Relaxed structures from a DFT study of these cases:
- the reaction HfI4 → HfI3* + I* on bare Mo(110)
- HfI4 adsorbed on bare Mo(110)

They can include metastable forms and reference structures, such as a clean host or a free molecule. Learned potentials proposed many of the starting structures, and made any amorphous part.

A slab (HfI4Mo64), relaxed in r2SCAN+rVV10 with the first 32 atoms held:
69
Lattice="10.8912 0 0 -3.6304 10.2683 0 0 0 25" pbc="T T F"
Mo 0.908 1.284 6
Mo 3.63 1.284 6
Mo 6.353 1.284 6
Mo 9.076 1.284 6
Mo 0 3.851 6
Mo 2.723 3.851 6
Mo 5.446 3.851 6
Mo 8.168 3.851 6
Mo -0.908 6.418 6
Mo 1.815 6.418 6
Mo 4.538 6.418 6
Mo 7.261 6.418 6
Mo -1.815 8.985 6
Mo 0.908 8.985 6
Mo 3.63 8.985 6
Mo 6.353 8.985 6
Mo 0 0 8.223
Mo 2.723 0 8.223
Mo 5.446 0 8.223
Mo 8.168 0 8.223
Mo -0.908 2.567 8.223
Mo 1.815 2.567 8.223
Mo 4.538 2.567 8.223
Mo 7.261 2.567 8.223
Mo -1.815 5.134 8.223
Mo 0.908 5.134 8.223
Mo 3.63 5.134 8.223
Mo 6.353 5.134 8.223
Mo -2.723 7.701 8.223
Mo 0 7.701 8.223
Mo 2.723 7.701 8.223
Mo 5.446 7.701 8.223
Mo 3.616 1.259 10.433
Mo 6.35 1.264 10.448
Mo 5.433 3.86 10.399
Mo 8.185 3.859 10.448
Mo 7.279 6.44 10.434
Mo 0.896 1.294 10.465
Mo 9.077 1.282 10.456
Mo 2.724 3.849 10.457
Mo 0.004 3.856 10.456
Mo -0.9 6.421 10.468
Mo 1.833 6.405 10.463
Mo 4.539 6.416 10.457
Mo -1.825 8.992 10.453
Mo 0.907 8.976 10.469
Mo 3.628 8.979 10.456
Mo 6.341 8.992 10.465
Mo 2.709 0.021 12.588
Mo 1.75 2.599 12.587
Mo 4.507 2.553 12.589
Mo 7.213 2.6 12.555
Mo -1.758 5.117 12.607
Mo 0.922 5.136 12.603
Mo 6.357 5.168 12.589
Mo 0.024 7.685 12.571
Mo 2.726 7.688 12.604
Mo 8.144 7.706 12.589
Mo 5.394 7.754 12.587
Mo 1.85 10.22 12.606
Mo -3.616 10.259 12.589
Mo 8.188 0.014 12.652
Mo 9.977 2.545 12.651
Mo 3.687 5.095 12.749
Hf 5.663 3.696 14.777
I 4.194 1.01 15.008
I 7.706 5.975 15.008
I 8.242 1.869 15.07
I 3.426 5.281 15.6

A slab (HfI4Mo64), relaxed in r2SCAN+rVV10 with the first 32 atoms held:
69
Lattice="10.8912 0 0 -3.6304 10.2683 0 0 0 25" pbc="T T F"
Mo 0.908 1.284 6
Mo 3.63 1.284 6
Mo 6.353 1.284 6
Mo 9.076 1.284 6
Mo 0 3.851 6
Mo 2.723 3.851 6
Mo 5.446 3.851 6
Mo 8.168 3.851 6
Mo -0.908 6.418 6
Mo 1.815 6.418 6
Mo 4.538 6.418 6
Mo 7.261 6.418 6
Mo -1.815 8.985 6
Mo 0.908 8.985 6
Mo 3.63 8.985 6
Mo 6.353 8.985 6
Mo 0 0 8.223
Mo 2.723 0 8.223
Mo 5.446 0 8.223
Mo 8.168 0 8.223
Mo -0.908 2.567 8.223
Mo 1.815 2.567 8.223
Mo 4.538 2.567 8.223
Mo 7.261 2.567 8.223
Mo -1.815 5.134 8.223
Mo 0.908 5.134 8.223
Mo 3.63 5.134 8.223
Mo 6.353 5.134 8.223
Mo -2.723 7.701 8.223
Mo 0 7.701 8.223
Mo 2.723 7.701 8.223
Mo 5.446 7.701 8.223
Mo -0.012 3.823 10.437
Mo 2.707 3.838 10.444
Mo 5.457 3.849 10.446
Mo -0.921 6.42 10.445
Mo 1.829 6.429 10.445
Mo 4.549 6.447 10.435
Mo 0.898 1.281 10.456
Mo 3.628 1.291 10.464
Mo 6.344 1.286 10.461
Mo 9.066 1.262 10.452
Mo 8.168 3.846 10.458
Mo 7.261 6.423 10.459
Mo -1.806 8.983 10.462
Mo 0.91 8.976 10.464
Mo 3.639 8.988 10.457
Mo 6.362 9.006 10.451
Mo 0.01 0.025 12.589
Mo 2.716 0.004 12.576
Mo 4.547 2.537 12.646
Mo 9.99 2.544 12.607
Mo 7.242 2.567 12.585
Mo 0.835 5.054 12.554
Mo 6.426 5.085 12.634
Mo 3.704 5.216 12.55
Mo 9.002 5.183 12.635
Mo -2.704 7.701 12.587
Mo -0.01 7.732 12.646
Mo 5.437 7.726 12.606
Mo 4.527 10.244 12.59
Mo 1.82 10.264 12.575
Mo 1.853 2.589 12.66
Mo 2.685 7.68 12.66
Hf 2.272 5.137 14.776
I -0.635 4.244 15.008
I 5.178 6.031 15.008
I 3.127 2.381 15.281
I 1.42 7.894 15.281

A slab (HfI4Mo64), relaxed in r2SCAN+rVV10 with the first 32 atoms held:
69
Lattice="10.8912 0 0 -3.6304 10.2683 0 0 0 25" pbc="T T F"
Mo 0.908 1.284 6
Mo 3.63 1.284 6
Mo 6.353 1.284 6
Mo 9.076 1.284 6
Mo 0 3.851 6
Mo 2.723 3.851 6
Mo 5.446 3.851 6
Mo 8.168 3.851 6
Mo -0.908 6.418 6
Mo 1.815 6.418 6
Mo 4.538 6.418 6
Mo 7.261 6.418 6
Mo -1.815 8.985 6
Mo 0.908 8.985 6
Mo 3.63 8.985 6
Mo 6.353 8.985 6
Mo 0 0 8.223
Mo 2.723 0 8.223
Mo 5.446 0 8.223
Mo 8.168 0 8.223
Mo -0.908 2.567 8.223
Mo 1.815 2.567 8.223
Mo 4.538 2.567 8.223
Mo 7.261 2.567 8.223
Mo -1.815 5.134 8.223
Mo 0.908 5.134 8.223
Mo 3.63 5.134 8.223
Mo 6.353 5.134 8.223
Mo -2.723 7.701 8.223
Mo 0 7.701 8.223
Mo 2.723 7.701 8.223
Mo 5.446 7.701 8.223
Mo 0.908 1.285 10.443
Mo 2.71 3.826 10.434
Mo 4.537 6.418 10.396
Mo 6.365 9.011 10.432
Mo 3.632 1.279 10.466
Mo 6.353 1.283 10.47
Mo 9.074 1.287 10.466
Mo 5.438 3.841 10.453
Mo -0.01 3.858 10.468
Mo 8.16 3.853 10.457
Mo -0.908 6.417 10.462
Mo 1.814 6.413 10.452
Mo 7.264 6.423 10.451
Mo -1.807 8.978 10.468
Mo 0.918 8.98 10.457
Mo 3.635 8.993 10.455
Mo 8.123 0.044 12.632
Mo 4.582 2.522 12.628
Mo 1.81 2.58 12.581
Mo 7.277 2.575 12.604
Mo 9.971 2.58 12.582
Mo 3.618 5.115 12.586
Mo 9.065 5.12 12.629
Mo 0.847 5.157 12.578
Mo -2.664 7.678 12.575
Mo 0.011 7.714 12.622
Mo 5.455 7.723 12.582
Mo -3.625 10.258 12.581
Mo -0.895 10.254 12.581
Mo 1.802 10.258 12.604
Mo 6.329 5.183 12.652
Mo 2.744 7.65 12.667
Hf 4.564 6.405 14.794
I 3.212 3.595 14.984
I 5.897 9.239 14.976
I 7.042 4.998 15.413
I 2.114 7.816 15.454

A slab (HfI4Mo64), relaxed in r2SCAN+rVV10 with the first 32 atoms held:
69
Lattice="10.8912 0 0 -3.6304 10.2683 0 0 0 25" pbc="T T F"
Mo 0.908 1.284 6
Mo 3.63 1.284 6
Mo 6.353 1.284 6
Mo 9.076 1.284 6
Mo 0 3.851 6
Mo 2.723 3.851 6
Mo 5.446 3.851 6
Mo 8.168 3.851 6
Mo -0.908 6.418 6
Mo 1.815 6.418 6
Mo 4.538 6.418 6
Mo 7.261 6.418 6
Mo -1.815 8.985 6
Mo 0.908 8.985 6
Mo 3.63 8.985 6
Mo 6.353 8.985 6
Mo 0 0 8.223
Mo 2.723 0 8.223
Mo 5.446 0 8.223
Mo 8.168 0 8.223
Mo -0.908 2.567 8.223
Mo 1.815 2.567 8.223
Mo 4.538 2.567 8.223
Mo 7.261 2.567 8.223
Mo -1.815 5.134 8.223
Mo 0.908 5.134 8.223
Mo 3.63 5.134 8.223
Mo 6.353 5.134 8.223
Mo -2.723 7.701 8.223
Mo 0 7.701 8.223
Mo 2.723 7.701 8.223
Mo 5.446 7.701 8.223
Mo -0.921 6.409 10.431
Mo 1.805 6.404 10.443
Mo 7.266 6.406 10.441
Mo -1.802 8.994 10.431
Mo 0.903 8.996 10.441
Mo 6.363 8.999 10.443
Mo 0.916 1.289 10.466
Mo 3.639 1.285 10.459
Mo 6.372 1.285 10.462
Mo 9.076 1.281 10.457
Mo -0.009 3.844 10.465
Mo 5.426 3.849 10.461
Mo 8.16 3.849 10.459
Mo 2.723 3.853 10.457
Mo 4.527 6.412 10.453
Mo 3.642 8.99 10.453
Mo 0.005 0.015 12.58
Mo 2.686 0.029 12.587
Mo 5.419 0.008 12.613
Mo 1.827 2.562 12.584
Mo 4.535 2.559 12.588
Mo 7.262 2.575 12.588
Mo 9.97 2.57 12.586
Mo -1.779 5.103 12.587
Mo 0.901 5.119 12.578
Mo 6.38 5.126 12.612
Mo -2.667 7.692 12.587
Mo -0.057 7.71 12.586
Mo 2.696 7.672 12.579
Mo 5.474 7.73 12.579
Mo 8.191 0.003 12.713
Mo 3.607 5.131 12.712
Hf 4.085 7.699 14.88
I 6.921 6.761 14.993
I 1.248 8.638 14.992
I 8.519 0.095 15.574
I 3.282 5.035 15.573

A slab (HfI4Mo64), relaxed in r2SCAN+rVV10 with the first 32 atoms held:
69
Lattice="10.8912 0 0 -3.6304 10.2683 0 0 0 25" pbc="T T F"
Mo 0.908 1.284 6
Mo 3.63 1.284 6
Mo 6.353 1.284 6
Mo 9.076 1.284 6
Mo 0 3.851 6
Mo 2.723 3.851 6
Mo 5.446 3.851 6
Mo 8.168 3.851 6
Mo -0.908 6.418 6
Mo 1.815 6.418 6
Mo 4.538 6.418 6
Mo 7.261 6.418 6
Mo -1.815 8.985 6
Mo 0.908 8.985 6
Mo 3.63 8.985 6
Mo 6.353 8.985 6
Mo 0 0 8.223
Mo 2.723 0 8.223
Mo 5.446 0 8.223
Mo 8.168 0 8.223
Mo -0.908 2.567 8.223
Mo 1.815 2.567 8.223
Mo 4.538 2.567 8.223
Mo 7.261 2.567 8.223
Mo -1.815 5.134 8.223
Mo 0.908 5.134 8.223
Mo 3.63 5.134 8.223
Mo 6.353 5.134 8.223
Mo -2.723 7.701 8.223
Mo 0 7.701 8.223
Mo 2.723 7.701 8.223
Mo 5.446 7.701 8.223
Mo 3.618 1.286 10.446
Mo 6.368 1.295 10.444
Mo 9.088 1.312 10.436
Mo 0.896 8.956 10.436
Mo 3.615 8.973 10.444
Mo 6.365 8.983 10.446
Mo 0.907 1.288 10.458
Mo 2.732 3.848 10.462
Mo 5.448 3.843 10.464
Mo 0.009 3.872 10.452
Mo 8.177 3.854 10.458
Mo -0.917 6.396 10.452
Mo 1.807 6.415 10.457
Mo 4.536 6.425 10.465
Mo 7.252 6.42 10.461
Mo -1.815 8.98 10.458
Mo 2.651 0.05 12.635
Mo 8.242 0.082 12.552
Mo -0.914 2.591 12.607
Mo 1.833 2.567 12.586
Mo 4.529 2.597 12.645
Mo 3.624 5.138 12.576
Mo 6.358 5.13 12.576
Mo 9.065 5.109 12.59
Mo 0.919 5.159 12.59
Mo 0.007 7.679 12.608
Mo 5.455 7.67 12.646
Mo 8.15 7.701 12.585
Mo -3.558 10.219 12.635
Mo 1.742 10.188 12.552
Mo 7.224 2.545 12.661
Mo 2.759 7.725 12.661
Hf 6.806 0.006 14.776
I 9.714 0.898 15.008
I 0.271 9.375 15.008
I 5.95 2.762 15.281
I 4.032 7.517 15.28

A slab (HfI4Mo64), relaxed in r2SCAN+rVV10 with the first 32 atoms held:
69
Lattice="10.8912 0 0 -3.6304 10.2683 0 0 0 25" pbc="T T F"
Mo 0.908 1.284 6
Mo 3.63 1.284 6
Mo 6.353 1.284 6
Mo 9.076 1.284 6
Mo 0 3.851 6
Mo 2.723 3.851 6
Mo 5.446 3.851 6
Mo 8.168 3.851 6
Mo -0.908 6.418 6
Mo 1.815 6.418 6
Mo 4.538 6.418 6
Mo 7.261 6.418 6
Mo -1.815 8.985 6
Mo 0.908 8.985 6
Mo 3.63 8.985 6
Mo 6.353 8.985 6
Mo 0 0 8.223
Mo 2.723 0 8.223
Mo 5.446 0 8.223
Mo 8.168 0 8.223
Mo -0.908 2.567 8.223
Mo 1.815 2.567 8.223
Mo 4.538 2.567 8.223
Mo 7.261 2.567 8.223
Mo -1.815 5.134 8.223
Mo 0.908 5.134 8.223
Mo 3.63 5.134 8.223
Mo 6.353 5.134 8.223
Mo -2.723 7.701 8.223
Mo 0 7.701 8.223
Mo 2.723 7.701 8.223
Mo 5.446 7.701 8.223
Mo 0.917 1.295 10.449
Mo 6.362 1.3 10.435
Mo 9.099 1.302 10.437
Mo 1.802 6.403 10.449
Mo 4.53 6.403 10.436
Mo 3.627 8.996 10.41
Mo 3.639 1.278 10.461
Mo 2.72 3.848 10.462
Mo -0.005 3.854 10.456
Mo 5.446 3.85 10.458
Mo 8.171 3.854 10.455
Mo -0.917 6.408 10.452
Mo 7.259 6.419 10.459
Mo -1.821 8.991 10.476
Mo 0.9 8.978 10.45
Mo 6.362 8.99 10.457
Mo 2.692 0.044 12.623
Mo 8.14 0.035 12.572
Mo 9.963 2.545 12.575
Mo 1.819 2.564 12.582
Mo 4.53 2.571 12.582
Mo 7.243 2.562 12.612
Mo -1.815 5.133 12.596
Mo 3.703 5.079 12.633
Mo 6.369 5.118 12.575
Mo 0.902 5.172 12.608
Mo 2.724 7.637 12.559
Mo -2.706 7.651 12.632
Mo -0.041 7.744 12.627
Mo 5.412 7.746 12.614
Mo 1.861 10.229 12.67
Mo 7.234 10.264 12.651
Hf 3.513 9.078 14.809
I 2.515 6.116 15.002
I 6.869 8.548 14.991
I 0.348 9.441 15.031
I 7.538 0.356 17.042

A slab (HfI4Mo64), relaxed in r2SCAN+rVV10 with the first 32 atoms held:
69
Lattice="10.8912 0 0 -3.6304 10.2683 0 0 0 25" pbc="T T F"
Mo 0.908 1.284 6
Mo 3.63 1.284 6
Mo 6.353 1.284 6
Mo 9.076 1.284 6
Mo 0 3.851 6
Mo 2.723 3.851 6
Mo 5.446 3.851 6
Mo 8.168 3.851 6
Mo -0.908 6.418 6
Mo 1.815 6.418 6
Mo 4.538 6.418 6
Mo 7.261 6.418 6
Mo -1.815 8.985 6
Mo 0.908 8.985 6
Mo 3.63 8.985 6
Mo 6.353 8.985 6
Mo 0 0 8.223
Mo 2.723 0 8.223
Mo 5.446 0 8.223
Mo 8.168 0 8.223
Mo -0.908 2.567 8.223
Mo 1.815 2.567 8.223
Mo 4.538 2.567 8.223
Mo 7.261 2.567 8.223
Mo -1.815 5.134 8.223
Mo 0.908 5.134 8.223
Mo 3.63 5.134 8.223
Mo 6.353 5.134 8.223
Mo -2.723 7.701 8.223
Mo 0 7.701 8.223
Mo 2.723 7.701 8.223
Mo 5.446 7.701 8.223
Mo 0.905 1.282 10.448
Mo 3.613 1.269 10.429
Mo 9.076 1.284 10.448
Mo -0.019 3.828 10.423
Mo 1.822 6.412 10.409
Mo 7.271 6.435 10.441
Mo 0.925 8.996 10.443
Mo 3.636 8.999 10.449
Mo 6.348 1.291 10.483
Mo 2.737 3.833 10.453
Mo 8.162 3.849 10.47
Mo 5.44 3.854 10.464
Mo -0.917 6.408 10.451
Mo 4.542 6.418 10.456
Mo -1.817 8.986 10.455
Mo 6.357 8.983 10.462
Mo 2.7 0.02 12.572
Mo 5.372 0.042 12.612
Mo 7.329 2.543 12.628
Mo -0.889 2.594 12.579
Mo 1.844 2.563 12.604
Mo 4.51 2.577 12.613
Mo 0.934 5.088 12.551
Mo -1.758 5.154 12.622
Mo 6.317 5.164 12.59
Mo 5.504 7.645 12.6
Mo 0 7.678 12.582
Mo 2.745 7.698 12.629
Mo 8.144 7.739 12.636
Mo 4.535 10.252 12.614
Mo 7.251 10.267 12.588
Mo 3.539 5.195 12.704
Hf 1.578 6.468 14.82
I 5.892 3.539 14.879
I 3.04 9.295 14.971
I -1.371 6.95 15.085
I 2.793 5.244 16.938
